Relaxed structures from a DFT study of gaseous AuF; name: gold monofluoride

They can include metastable forms and fragments. An ion may have rearranged or come apart. Learned potentials proposed many of the starting structures.

The neutral form of AuF (1 Au and 1 F atoms, singlet), relaxed in ωB97X-D3(BJ):
2
pbc="F F F"
Au -0.008 -0.354 -0.91
F 0.008 0.354 0.91

The cation of AuF (1 Au and 1 F atoms, charge +1, doublet), relaxed in ωB97X-D3(BJ):
2
pbc="F F F"
Au -0.008 -0.367 -0.873
F 0.008 0.367 0.873

The anion of AuF (1 Au and 1 F atoms, charge -1, doublet), relaxed in ωB97X-D3(BJ):
2
pbc="F F F"
Au -0.014 -0.372 -0.987
F 0.014 0.372 0.987
